Relaxed structures from a DFT study of the reaction O-H* + HfI4 → O-HfI3* + HI (first ligand exchange) on α-cristobalite SiO2(101) with 4.9 single silanols per nm²

They can include metastable forms and reference structures, such as a clean host or a free molecule. Learned potentials proposed many of the starting structures, and made any amorphous part.

A slab (H16HfI4O64Si32), relaxed in r2SCAN+rVV10 with the first 40 atoms held:
117
Lattice="12.8567 0 0 -2.0524 12.6918 0 0 0 25" pbc="T T F"
H 7.08 2.814 6
H 3.353 5.987 6
H -0.375 9.16 6
H 8.755 12.333 6
H 1.73 0.184 6.474
H 10.859 3.357 6.474
H 7.132 6.53 6.474
H 3.405 9.703 6.474
O 5.86 1.102 7.332
O 2.133 4.275 7.332
O 11.262 7.448 7.332
O 7.535 10.621 7.332
Si 6.589 2.542 7.355
Si 2.862 5.715 7.355
Si -0.866 8.888 7.355
Si 8.264 12.061 7.355
Si 2.254 0.295 7.843
O 9.267 0.518 7.774
Si 11.383 3.467 7.843
O 5.539 3.691 7.774
Si 7.656 6.64 7.843
O 1.812 6.864 7.774
Si 3.929 9.813 7.843
O 10.941 10.037 7.774
O 0 2.816 7.898
O 9.129 5.989 7.898
O 5.402 9.162 7.898
O 1.675 12.335 7.898
Si 5.232 0.017 8.345
O 2.383 1.84 8.29
Si 1.505 3.19 8.345
O 11.512 5.013 8.29
Si 10.634 6.363 8.345
O 7.785 8.186 8.29
Si 6.907 9.536 8.345
O 4.058 11.358 8.29
O 7.806 2.577 8.414
O 4.078 5.75 8.414
O 0.351 8.923 8.414
O 9.481 12.096 8.414
Si 9.108 1.72 8.849
Si 10.778 11.238 8.848
O 10.407 2.677 8.864
Si 5.377 4.893 8.854
O 6.681 5.845 8.864
Si 1.649 8.065 8.852
O 2.953 9.02 8.865
O -0.774 12.191 8.864
O 5.245 0.629 9.841
O 1.542 3.84 9.817
O 10.632 6.989 9.834
O 6.946 10.188 9.818
O 8.938 1.128 10.344
O 10.562 10.658 10.337
O 5.176 4.331 10.356
O 1.446 7.496 10.35
O 0.142 2.131 11.218
O 5.554 8.442 11.182
Si 4.612 0.373 11.301
Si 0.894 3.564 11.263
O 9.27 5.309 11.324
Si 10.029 6.737 11.31
Si 6.313 9.869 11.258
O 1.76 11.66 11.292
O -0.142 4.745 11.621
O 5.243 11.029 11.635
O 3.628 1.588 11.684
O 9.003 7.927 11.688
Si 9.465 1.325 11.864
Si 5.7 4.501 11.881
Si 1.964 7.661 11.876
Si 11.101 10.846 11.852
O 7.165 3.856 12.048
O 3.452 7.056 12.029
O -0.302 10.168 12.011
O 10.937 0.714 12.086
O -1.585 12.405 12.234
O 9.546 2.876 12.272
O 5.827 6.059 12.302
Si 4.987 7.433 12.324
O 2.08 9.216 12.309
O 5.814 0.351 12.393
Si 12.484 1.088 12.354
O 2.064 3.59 12.376
Si 8.691 4.243 12.405
O 11.231 6.778 12.388
O 7.467 9.916 12.381
Si 1.216 10.581 12.376
Si 5.103 12.223 12.705
O 8.43 0.493 12.801
Si 3.379 2.75 12.789
Si -0.339 5.878 12.767
O 0.958 6.846 12.839
Si 8.802 9.09 12.793
O 10.056 10.108 12.838
O 4.663 3.728 12.851
O -0.165 1.765 13.819
O 5.136 8.206 13.758
O 1.375 11.287 13.827
O 8.752 4.834 13.906
H 4.815 10.487 14.104
H 0.729 1.712 14.186
O 2.989 2.117 14.232
O -0.676 5.182 14.193
O 8.566 8.373 14.228
O 4.945 11.451 14.19
H -0.37 4.281 14.34
H 9.604 5.092 14.273
H 5.935 8.012 14.263
H 1.64 10.755 14.587
H 3.628 1.546 14.672
H 8.592 8.937 15.008
I 6.435 1.8 15.601
I 7.806 11.49 16.042
Hf 5.162 12.021 16.395
I 3.381 9.945 16.629
I 5.272 12.533 19.036

A slab (H16HfI4O64Si32), relaxed in r2SCAN+rVV10 with the first 40 atoms held:
117
Lattice="12.8567 0 0 -2.0524 12.6918 0 0 0 25" pbc="T T F"
H 7.08 2.814 6
H 3.353 5.987 6
H -0.375 9.16 6
H 8.755 12.333 6
H 1.73 0.184 6.474
H 10.859 3.357 6.474
H 7.132 6.53 6.474
H 3.405 9.703 6.474
O 5.86 1.102 7.332
O 2.133 4.275 7.332
O 11.262 7.448 7.332
O 7.535 10.621 7.332
Si 6.589 2.542 7.355
Si 2.862 5.715 7.355
Si -0.866 8.888 7.355
Si 8.264 12.061 7.355
Si 2.254 0.295 7.843
O 9.267 0.518 7.774
Si 11.383 3.467 7.843
O 5.539 3.691 7.774
Si 7.656 6.64 7.843
O 1.812 6.864 7.774
Si 3.929 9.813 7.843
O 10.941 10.037 7.774
O 0 2.816 7.898
O 9.129 5.989 7.898
O 5.402 9.162 7.898
O 1.675 12.335 7.898
Si 5.232 0.017 8.345
O 2.383 1.84 8.29
Si 1.505 3.19 8.345
O 11.512 5.013 8.29
Si 10.634 6.363 8.345
O 7.785 8.186 8.29
Si 6.907 9.536 8.345
O 4.058 11.358 8.29
O 7.806 2.577 8.414
O 4.078 5.75 8.414
O 0.351 8.923 8.414
O 9.481 12.096 8.414
Si 9.107 1.722 8.848
Si 10.777 11.238 8.85
O 10.41 2.674 8.864
Si 5.378 4.895 8.857
O 6.683 5.846 8.863
Si 1.645 8.064 8.852
O 2.954 9.015 8.866
O -0.772 12.189 8.864
O 5.265 0.616 9.845
O 1.549 3.806 9.836
O 10.664 7 9.823
O 6.947 10.161 9.832
O 8.912 1.153 10.346
O 1.404 7.493 10.342
O 10.539 10.679 10.342
O 5.19 4.361 10.373
O 0.143 2.069 11.218
O 9.274 5.271 11.221
O 5.533 8.43 11.205
Si 4.621 0.326 11.292
Si 0.901 3.5 11.278
Si 10.026 6.707 11.271
Si 6.325 9.842 11.281
O 1.775 11.61 11.265
O -0.137 4.678 11.642
O 8.985 7.879 11.64
O 3.619 1.536 11.659
O 5.272 11.018 11.654
Si 9.435 1.332 11.867
Si 5.684 4.527 11.908
Si 1.919 7.636 11.869
Si 11.071 10.812 11.863
O 3.4 7.003 11.983
O -0.318 10.157 11.973
O 10.903 0.7 12.054
O 7.164 3.925 12.1
O 9.53 2.879 12.306
Si 4.909 7.449 12.332
O 2.043 9.182 12.325
O -1.629 12.363 12.316
O 5.793 0.298 12.414
Si 12.444 1.053 12.359
O 2.054 3.486 12.414
Si 8.713 4.272 12.375
O 5.754 6.072 12.391
O 11.205 6.715 12.374
O 7.472 9.847 12.409
Si 1.196 10.555 12.365
Si 5.103 12.2 12.732
O 8.397 0.515 12.803
Si 3.404 2.681 12.786
O 4.661 3.692 12.843
Si -0.363 5.827 12.765
O 0.927 6.802 12.835
Si 8.802 9.003 12.803
O 10.049 10.032 12.829
O 5.019 8.338 13.694
O -0.257 1.778 13.812
O 8.888 4.99 13.825
O 1.361 11.164 13.856
H 1.065 12.061 14.039
H 4.856 10.479 14.149
O 3.14 1.977 14.231
H 9.777 4.987 14.205
O -0.727 5.131 14.189
O 4.994 11.445 14.221
H 0.555 1.612 14.301
H -0.407 4.235 14.337
H 8.519 7.359 14.283
O 8.661 8.311 14.252
H 4.749 8.006 14.556
H 3.905 1.876 14.815
I 6.481 1.752 15.663
I 8.094 11.744 15.754
Hf 5.502 12.019 16.386
I 4.12 9.699 16.862
I 5.771 12.652 18.991

A slab (H16HfI4O64Si32), relaxed in r2SCAN+rVV10 with the first 40 atoms held:
117
Lattice="12.8567 0 0 -2.0524 12.6918 0 0 0 25" pbc="T T F"
H 7.08 2.814 6
H 3.353 5.987 6
H -0.375 9.16 6
H 8.755 12.333 6
H 1.73 0.184 6.474
H 10.859 3.357 6.474
H 7.132 6.53 6.474
H 3.405 9.703 6.474
O 5.86 1.102 7.332
O 2.133 4.275 7.332
O 11.262 7.448 7.332
O 7.535 10.621 7.332
Si 6.589 2.542 7.355
Si 2.862 5.715 7.355
Si -0.866 8.888 7.355
Si 8.264 12.061 7.355
Si 2.254 0.294 7.843
O 9.266 0.518 7.774
Si 11.383 3.467 7.843
O 5.539 3.691 7.774
Si 7.656 6.64 7.843
O 1.812 6.864 7.774
Si 3.929 9.813 7.843
O 10.942 10.037 7.774
O 0 2.816 7.898
O 9.129 5.989 7.898
O 5.402 9.162 7.898
O 1.675 12.335 7.898
Si 5.232 0.017 8.345
O 2.383 1.84 8.29
Si 1.505 3.19 8.345
O 11.512 5.013 8.29
Si 10.634 6.363 8.345
O 7.785 8.186 8.29
Si 6.907 9.536 8.345
O 4.058 11.358 8.29
O 7.806 2.577 8.414
O 4.078 5.75 8.414
O 0.351 8.923 8.414
O 9.48 12.096 8.414
Si 1.645 8.065 8.849
Si 9.108 1.721 8.852
O 10.409 2.675 8.864
Si 5.378 4.896 8.858
O 6.682 5.847 8.864
O 2.954 9.015 8.867
Si 10.778 11.237 8.85
O -0.774 12.191 8.864
O 5.238 0.621 9.845
O 1.541 3.831 9.822
O 10.662 7.001 9.823
O 6.962 10.163 9.83
O 1.402 7.49 10.338
O 10.558 10.659 10.338
O 8.928 1.155 10.356
O 5.188 4.368 10.377
O 0.145 2.105 11.218
O 9.259 5.292 11.235
O 5.526 8.448 11.201
Si 4.606 0.357 11.307
Si 0.889 3.542 11.264
Si 10.016 6.725 11.271
Si 6.327 9.855 11.273
O 1.755 11.643 11.296
O -0.158 4.717 11.617
O 8.982 7.908 11.627
O 5.276 11.04 11.622
O 3.625 1.575 11.692
Si 9.442 1.343 11.883
Si 5.674 4.543 11.915
Si 1.916 7.64 11.862
Si 11.077 10.826 11.862
O 3.397 7.007 11.985
O -0.317 10.164 12.015
O 10.916 0.738 12.099
O 7.152 3.938 12.116
O 9.512 2.893 12.314
Si 4.905 7.462 12.323
O 2.051 9.189 12.307
O -1.624 12.384 12.264
O 5.808 0.332 12.397
Si 12.469 1.079 12.363
O 2.053 3.573 12.383
Si 8.7 4.288 12.385
O 5.758 6.094 12.383
O 11.19 6.743 12.38
O 7.458 9.857 12.417
Si 1.203 10.567 12.381
Si 5.102 12.211 12.71
O 8.412 0.506 12.815
Si 3.371 2.736 12.796
Si -0.375 5.85 12.757
O 0.917 6.824 12.835
Si 8.802 9.024 12.798
O 10.037 10.065 12.828
O 4.647 3.727 12.857
O 5.007 8.354 13.691
O -0.175 1.776 13.82
O 8.88 5.003 13.837
O 1.37 11.264 13.833
H 4.902 10.428 14.043
H 0.706 1.689 14.208
O 2.991 2.112 14.245
H 9.774 5.006 14.206
O -0.737 5.147 14.177
O 8.677 8.32 14.243
O 4.937 11.399 14.169
H -0.386 4.265 14.342
H 8.515 7.371 14.268
H 4.65 8.028 14.524
H 1.663 10.736 14.585
H 3.647 1.569 14.697
I 6.407 1.708 15.641
I 7.787 11.461 16.026
Hf 5.168 11.913 16.379
I 3.414 9.761 16.568
I 5.18 12.347 19.038

A slab (H16O64Si32), relaxed in r2SCAN+rVV10 with the first 40 atoms held:
112
Lattice="12.8567 0 0 -2.0524 12.6918 0 0 0 25" pbc="T T F"
H 7.08 2.814 6
H 3.353 5.987 6
H -0.375 9.16 6
H 8.755 12.333 6
H 1.73 0.184 6.474
H 10.859 3.357 6.474
H 7.132 6.53 6.474
H 3.405 9.703 6.474
O 5.86 1.102 7.332
O 2.133 4.275 7.332
O 11.262 7.448 7.332
O 7.535 10.621 7.332
Si 6.589 2.542 7.355
Si 2.862 5.715 7.355
Si -0.866 8.888 7.355
Si 8.264 12.061 7.355
Si 2.254 0.294 7.843
O 9.266 0.518 7.774
Si 11.383 3.467 7.843
O 5.539 3.691 7.774
Si 7.656 6.64 7.843
O 1.812 6.864 7.774
Si 3.929 9.813 7.843
O 10.942 10.037 7.774
O 0 2.816 7.898
O 9.129 5.989 7.898
O 5.402 9.162 7.898
O 1.675 12.335 7.898
Si 5.232 0.017 8.345
O 2.383 1.84 8.29
Si 1.505 3.19 8.345
O 11.512 5.013 8.29
Si 10.634 6.363 8.345
O 7.785 8.186 8.29
Si 6.907 9.536 8.345
O 4.058 11.358 8.29
O 7.806 2.577 8.414
O 4.078 5.75 8.414
O 0.351 8.923 8.414
O 9.48 12.096 8.414
Si 9.105 1.719 8.854
O 10.407 2.675 8.864
Si 5.378 4.892 8.854
O 6.68 5.848 8.863
Si 1.651 8.065 8.853
O 2.953 9.021 8.864
Si 10.78 11.238 8.854
O -0.775 12.194 8.863
O 5.247 0.658 9.824
O 1.52 3.832 9.824
O 10.649 7.005 9.823
O 6.925 10.179 9.822
O 8.915 1.148 10.354
O 5.188 4.324 10.355
O 1.46 7.493 10.353
O 10.589 10.667 10.353
O 0.043 2.189 11.244
O 9.175 5.36 11.243
O 5.446 8.534 11.237
O 1.714 11.71 11.245
Si 4.564 0.428 11.263
Si 0.837 3.601 11.261
Si 9.967 6.773 11.262
Si 6.239 9.947 11.258
O 3.558 1.648 11.588
O -0.173 4.819 11.585
O 8.955 7.99 11.586
O 5.228 11.164 11.579
Si 9.372 1.368 11.894
Si 5.646 4.545 11.895
Si 1.918 7.715 11.892
Si 11.046 10.887 11.893
O 10.843 0.764 12.159
O 7.116 3.94 12.16
O 3.389 7.112 12.156
O -0.34 10.282 12.159
O 9.486 2.936 12.261
O 5.762 6.114 12.261
O 2.033 9.284 12.254
O -1.694 12.456 12.257
O 5.721 0.444 12.395
Si 12.391 1.145 12.384
O 1.993 3.622 12.393
Si 8.664 4.318 12.385
O 11.124 6.795 12.393
Si 4.936 7.494 12.381
O 7.394 9.966 12.392
Si 1.207 10.664 12.384
Si 3.319 2.763 12.742
Si -0.408 5.933 12.741
Si 8.719 9.105 12.741
Si 4.994 12.273 12.74
O 8.312 0.583 12.834
O 4.585 3.765 12.835
O 0.859 6.933 12.834
O 9.985 10.106 12.833
O -0.227 1.827 13.845
O 8.904 5.003 13.845
O 5.175 8.185 13.839
O 1.447 11.34 13.847
O 4.649 11.533 14.149
H 0.679 1.781 14.181
O 2.966 2.034 14.155
H 9.81 4.958 14.18
O -0.76 5.202 14.153
H 6.079 8.136 14.178
O 8.367 8.375 14.153
H 2.353 11.294 14.182
H 3.371 1.179 14.336
H -0.364 4.341 14.325
H 8.756 7.51 14.321
H 5.028 10.661 14.303

A slab (H15HfI3O64Si32), relaxed in r2SCAN+rVV10 with the first 40 atoms held:
115
Lattice="12.8567 0 0 -2.0524 12.6918 0 0 0 25" pbc="T T F"
H 7.08 2.814 6
H 3.353 5.987 6
H -0.375 9.16 6
H 8.755 12.333 6
H 1.73 0.184 6.474
H 10.859 3.357 6.474
H 7.132 6.53 6.474
H 3.405 9.703 6.474
O 5.86 1.102 7.332
O 2.133 4.275 7.332
O 11.262 7.448 7.332
O 7.535 10.621 7.332
Si 6.589 2.542 7.355
Si 2.862 5.715 7.355
Si -0.866 8.888 7.355
Si 8.264 12.061 7.355
Si 2.254 0.295 7.843
O 9.267 0.518 7.774
Si 11.383 3.467 7.843
O 5.539 3.691 7.774
Si 7.656 6.64 7.843
O 1.812 6.864 7.774
Si 3.929 9.813 7.843
O 10.941 10.037 7.774
O 0 2.816 7.898
O 9.129 5.989 7.898
O 5.402 9.162 7.898
O 1.675 12.335 7.898
Si 5.232 0.017 8.345
O 2.383 1.84 8.29
Si 1.505 3.19 8.345
O 11.512 5.013 8.29
Si 10.634 6.363 8.345
O 7.785 8.186 8.29
Si 6.907 9.536 8.345
O 4.058 11.358 8.29
O 7.806 2.577 8.414
O 4.078 5.75 8.414
O 0.351 8.923 8.414
O 9.481 12.096 8.414
Si 1.644 8.062 8.845
Si 9.105 1.718 8.858
O 10.408 2.673 8.865
Si 5.378 4.896 8.857
O 6.682 5.847 8.863
O 2.951 9.016 8.867
Si 10.784 11.238 8.855
O -0.775 12.198 8.861
O 5.223 0.659 9.83
O 1.523 3.837 9.816
O 10.647 6.997 9.826
O 6.967 10.17 9.825
O 1.396 7.457 10.318
O 8.908 1.154 10.365
O 5.187 4.368 10.375
O 10.635 10.664 10.357
O 0.061 2.162 11.22
Si 0.84 3.582 11.247
O 5.497 8.481 11.186
Si 4.566 0.417 11.281
O 9.234 5.311 11.259
Si 9.994 6.745 11.277
Si 6.307 9.883 11.261
O 1.723 11.695 11.259
O -0.186 4.781 11.579
O 8.967 7.941 11.62
O 5.262 11.08 11.582
O 3.584 1.629 11.681
Si 1.906 7.647 11.837
Si 9.386 1.337 11.906
Si 5.654 4.57 11.916
Si 11.085 10.881 11.902
O 3.384 7.017 11.991
O 10.866 0.749 12.136
O 7.124 3.957 12.146
O 2.052 9.215 12.195
O -0.303 10.271 12.2
O 9.459 2.892 12.326
Si 4.892 7.489 12.312
O -1.658 12.45 12.266
O 5.763 0.382 12.377
Si 12.414 1.131 12.375
O 2.002 3.611 12.364
Si 8.674 4.301 12.406
O 5.755 6.126 12.357
O 11.164 6.78 12.391
O 7.429 9.887 12.416
Si 1.261 10.609 12.375
Si -0.394 5.889 12.747
Si 5.027 12.212 12.7
O 8.354 0.49 12.841
Si 3.327 2.793 12.788
O 0.895 6.869 12.829
Si 8.783 9.061 12.787
O 10.01 10.112 12.82
O 4.603 3.781 12.856
O 5.008 8.377 13.678
O -0.221 1.839 13.825
O 1.693 11.214 13.818
O 8.874 5.009 13.858
H 4.927 10.424 14.07
O 4.643 11.36 14.096
H 0.645 1.72 14.239
O 2.941 2.174 14.234
H 9.773 5.015 14.213
O -0.737 5.152 14.154
O 8.651 8.371 14.238
H -0.395 4.261 14.29
H 8.516 7.419 14.279
H 4.663 8.056 14.52
H 3.639 2.005 14.883
Hf 2.701 11.623 15.391
I 5.973 1.379 15.848
I 3.576 9.389 16.695
I 0.546 12.127 16.958

A slab (H15HfI3O64Si32), relaxed in r2SCAN+rVV10 with the first 40 atoms held:
115
Lattice="12.8567 0 0 -2.0524 12.6918 0 0 0 25" pbc="T T F"
H 7.08 2.814 6
H 3.353 5.987 6
H -0.375 9.16 6
H 8.755 12.333 6
H 1.73 0.184 6.474
H 10.859 3.357 6.474
H 7.132 6.53 6.474
H 3.405 9.703 6.474
O 5.86 1.102 7.332
O 2.133 4.275 7.332
O 11.262 7.448 7.332
O 7.535 10.621 7.332
Si 6.589 2.542 7.355
Si 2.862 5.715 7.355
Si -0.866 8.888 7.355
Si 8.264 12.061 7.355
Si 2.254 0.295 7.843
O 9.267 0.518 7.774
Si 11.383 3.467 7.843
O 5.539 3.691 7.774
Si 7.656 6.64 7.843
O 1.812 6.864 7.774
Si 3.929 9.813 7.843
O 10.941 10.037 7.774
O 0 2.816 7.898
O 9.129 5.989 7.898
O 5.402 9.162 7.898
O 1.675 12.335 7.898
Si 5.232 0.017 8.345
O 2.383 1.84 8.29
Si 1.505 3.19 8.345
O 11.512 5.013 8.29
Si 10.634 6.363 8.345
O 7.785 8.186 8.29
Si 6.907 9.536 8.345
O 4.058 11.358 8.29
O 7.806 2.577 8.414
O 4.078 5.75 8.414
O 0.351 8.923 8.414
O 9.481 12.096 8.414
Si 1.65 8.064 8.848
Si 9.104 1.717 8.857
O 10.407 2.672 8.865
Si 5.379 4.894 8.853
O 6.681 5.849 8.863
O 2.951 9.022 8.864
Si 10.782 11.237 8.856
O -0.776 12.197 8.862
O 5.218 0.667 9.826
O 1.507 3.829 9.821
O 10.648 6.999 9.826
O 6.946 10.2 9.811
O 1.455 7.464 10.334
O 8.903 1.144 10.359
O 5.198 4.341 10.361
O 10.62 10.657 10.357
O 5.472 8.513 11.161
Si 6.262 9.924 11.236
Si 4.542 0.455 11.273
O 0.04 2.186 11.265
Si 0.829 3.601 11.263
O 9.224 5.326 11.266
Si 9.987 6.757 11.274
O 1.679 11.745 11.26
O -0.182 4.819 11.584
O 8.958 7.958 11.604
O 5.218 11.113 11.574
O 3.573 1.685 11.65
Si 9.378 1.334 11.899
Si 5.673 4.571 11.894
Si 1.935 7.698 11.862
Si 11.07 10.873 11.902
O 10.851 0.733 12.137
O 3.415 7.102 12.104
O 7.133 3.946 12.153
O 2.054 9.274 12.183
O -0.32 10.269 12.2
O 9.475 2.892 12.3
O 5.806 6.139 12.267
Si 4.955 7.506 12.33
O -1.677 12.443 12.259
O 5.733 0.425 12.377
Si 12.396 1.124 12.392
O 1.994 3.645 12.377
Si 8.684 4.296 12.406
O 11.15 6.806 12.398
O 7.403 9.945 12.378
Si 1.238 10.65 12.378
Si -0.388 5.935 12.744
Si 8.73 9.089 12.745
Si 4.991 12.245 12.698
O 8.33 0.509 12.835
Si 3.331 2.833 12.78
O 4.603 3.827 12.846
O 0.892 6.923 12.824
O 9.996 10.09 12.826
O 5.172 8.281 13.751
O 1.65 11.264 13.818
O -0.246 1.79 13.86
O 8.915 4.979 13.864
H 4.877 10.485 14.131
O 4.592 11.417 14.097
O 2.982 2.191 14.223
H 9.811 4.918 14.221
O -0.732 5.216 14.162
H 6.037 8.177 14.171
O 8.368 8.386 14.166
H 0.598 1.626 14.298
H -0.289 4.387 14.371
H 8.779 7.541 14.373
H 3.688 2.09 14.879
Hf 2.627 11.71 15.408
I 5.967 1.429 15.895
I 3.504 9.515 16.708
I 0.428 12.264 16.904

A slab (H15HfI3O64Si32), relaxed in r2SCAN+rVV10 with the first 40 atoms held:
115
Lattice="12.8567 0 0 -2.0524 12.6918 0 0 0 25" pbc="T T F"
H 7.08 2.814 6
H 3.353 5.987 6
H -0.375 9.16 6
H 8.755 12.333 6
H 1.73 0.184 6.474
H 10.859 3.357 6.474
H 7.132 6.53 6.474
H 3.405 9.703 6.474
O 5.86 1.102 7.332
O 2.133 4.275 7.332
O 11.262 7.448 7.332
O 7.535 10.621 7.332
Si 6.589 2.542 7.355
Si 2.862 5.715 7.355
Si -0.866 8.888 7.355
Si 8.264 12.061 7.355
Si 2.254 0.295 7.843
O 9.267 0.518 7.774
Si 11.383 3.467 7.843
O 5.539 3.691 7.774
Si 7.656 6.64 7.843
O 1.812 6.864 7.774
Si 3.929 9.813 7.843
O 10.941 10.037 7.774
O 0 2.816 7.898
O 9.129 5.989 7.898
O 5.402 9.162 7.898
O 1.675 12.335 7.898
Si 5.232 0.017 8.345
O 2.383 1.84 8.29
Si 1.505 3.19 8.345
O 11.512 5.013 8.29
Si 10.634 6.363 8.345
O 7.785 8.186 8.29
Si 6.907 9.536 8.345
O 4.058 11.358 8.29
O 7.806 2.577 8.414
O 4.078 5.75 8.414
O 0.351 8.923 8.414
O 9.481 12.096 8.414
Si 9.106 1.719 8.857
O 10.407 2.675 8.862
Si 5.379 4.897 8.857
O 6.682 5.849 8.862
Si 1.653 8.066 8.852
O 2.952 9.024 8.862
Si 10.774 11.236 8.851
O -0.775 12.187 8.865
O 5.235 0.634 9.84
O 1.511 3.823 9.83
O 10.663 7.009 9.818
O 6.959 10.157 9.82
O 10.518 10.66 10.336
O 8.921 1.163 10.363
O 5.189 4.388 10.382
O 1.496 7.482 10.351
O 9.16 5.366 11.217
Si 9.951 6.779 11.239
Si 6.235 9.997 11.24
Si 4.561 0.45 11.294
O 0.06 2.171 11.268
Si 0.833 3.595 11.274
O 5.382 8.614 11.283
O 1.621 11.787 11.298
O 5.266 11.265 11.436
O 8.931 7.999 11.525
O 3.626 1.727 11.611
O -0.188 4.808 11.595
Si 9.367 1.387 11.908
Si 5.635 4.626 11.923
Si 1.892 7.75 11.9
Si 10.995 10.851 11.87
O -0.399 10.202 12.049
O 10.838 0.789 12.179
O 7.098 4.015 12.194
O 1.997 9.331 12.209
O 9.457 2.957 12.276
O 5.748 6.201 12.311
O 3.365 7.181 12.257
O -1.721 12.413 12.252
O 5.712 0.394 12.432
Si 12.398 1.122 12.401
O 1.987 3.634 12.408
Si 8.659 4.352 12.388
O 11.089 6.792 12.386
Si 4.908 7.569 12.423
O 7.375 9.98 12.384
Si 1.113 10.675 12.358
Si -0.435 5.941 12.732
Si 8.682 9.082 12.707
Si 5.021 12.254 12.698
O 8.303 0.603 12.843
Si 3.337 2.821 12.773
O 0.817 6.959 12.805
O 9.955 10.069 12.836
O 4.569 3.866 12.867
O 8.923 5.069 13.829
O 1.296 11.361 13.818
O -0.2 1.777 13.867
O 5.229 8.298 13.898
O 4.865 11.293 13.987
H 6.176 8.223 14.142
O 8.285 8.28 14.069
H 0.704 1.725 14.204
O 2.999 2.102 14.189
H 9.825 5.007 14.175
O -0.779 5.238 14.159
H 8.65 7.397 14.207
H -0.324 4.422 14.389
H 3.56 1.385 14.504
H 1.213 10.802 14.6
Hf 4.435 10.103 15.424
I 2.3 8.391 15.699
I 6.576 9.465 16.917
I 3.36 12.081 16.957

A slab (H15HfI3O64Si32), relaxed in r2SCAN+rVV10 with the first 40 atoms held:
115
Lattice="12.8567 0 0 -2.0524 12.6918 0 0 0 25" pbc="T T F"
H 7.08 2.814 6
H 3.353 5.987 6
H -0.375 9.16 6
H 8.755 12.333 6
H 1.73 0.184 6.474
H 10.859 3.357 6.474
H 7.132 6.53 6.474
H 3.405 9.703 6.474
O 5.86 1.102 7.332
O 2.133 4.275 7.332
O 11.262 7.448 7.332
O 7.535 10.621 7.332
Si 6.589 2.542 7.355
Si 2.862 5.715 7.355
Si -0.866 8.888 7.355
Si 8.264 12.061 7.355
Si 2.254 0.294 7.843
O 9.266 0.518 7.774
Si 11.383 3.467 7.843
O 5.539 3.691 7.774
Si 7.656 6.64 7.843
O 1.812 6.864 7.774
Si 3.929 9.813 7.843
O 10.942 10.037 7.774
O 0 2.816 7.898
O 9.129 5.989 7.898
O 5.402 9.162 7.898
O 1.675 12.335 7.898
Si 5.232 0.017 8.345
O 2.383 1.84 8.29
Si 1.505 3.19 8.345
O 11.512 5.013 8.29
Si 10.634 6.363 8.345
O 7.785 8.186 8.29
Si 6.907 9.536 8.345
O 4.058 11.358 8.29
O 7.806 2.577 8.414
O 4.078 5.75 8.414
O 0.351 8.923 8.414
O 9.48 12.096 8.414
Si 1.65 8.063 8.849
Si 9.104 1.717 8.855
O 10.407 2.672 8.866
Si 5.379 4.894 8.853
O 6.681 5.849 8.863
O 2.951 9.022 8.863
Si 10.782 11.237 8.855
O -0.776 12.197 8.862
O 5.225 0.671 9.824
O 1.505 3.827 9.824
O 10.641 6.995 9.83
O 6.948 10.203 9.81
O 1.46 7.465 10.335
O 8.9 1.136 10.353
O 5.198 4.338 10.359
O 10.624 10.654 10.355
O 5.487 8.51 11.164
Si 6.268 9.925 11.236
Si 4.548 0.46 11.27
O 0.034 2.201 11.281
Si 0.834 3.609 11.271
O 9.23 5.333 11.293
Si 9.991 6.763 11.286
O 1.685 11.75 11.254
O 3.58 1.689 11.647
O -0.166 4.836 11.597
O 8.969 7.97 11.62
O 5.218 11.11 11.575
Si 9.386 1.324 11.889
Si 5.683 4.565 11.89
Si 1.952 7.704 11.859
Si 11.085 10.879 11.895
O 10.858 0.714 12.115
O 7.141 3.93 12.136
O 3.429 7.102 12.099
O 2.075 9.281 12.175
O -0.306 10.269 12.193
O -1.658 12.45 12.243
O 9.491 2.883 12.28
O 5.821 6.132 12.26
Si 4.971 7.499 12.329
O 5.739 0.427 12.376
Si 12.397 1.119 12.391
O 2.003 3.646 12.383
Si 8.69 4.28 12.41
O 11.161 6.819 12.404
O 7.41 9.955 12.377
Si 1.251 10.653 12.371
Si 4.996 12.246 12.695
O 8.338 0.505 12.832
Si 3.341 2.833 12.781
O 4.614 3.826 12.847
Si -0.373 5.956 12.753
O 0.909 6.942 12.83
Si 8.741 9.111 12.751
O 10.012 10.106 12.827
O 5.187 8.265 13.755
O 1.657 11.266 13.813
O -0.269 1.758 13.872
O 8.901 4.921 13.887
H 4.892 10.497 14.144
O 4.597 11.424 14.098
O 3.007 2.182 14.223
O -0.713 5.257 14.18
H 6.05 8.153 14.178
O 8.371 8.442 14.185
H 0.556 1.566 14.334
H 9.793 4.865 14.252
H -0.189 4.5 14.459
H 8.902 7.709 14.508
H 3.716 2.107 14.879
Hf 2.634 11.719 15.401
I 5.98 1.435 15.899
I 3.51 9.525 16.704
I 0.431 12.267 16.896
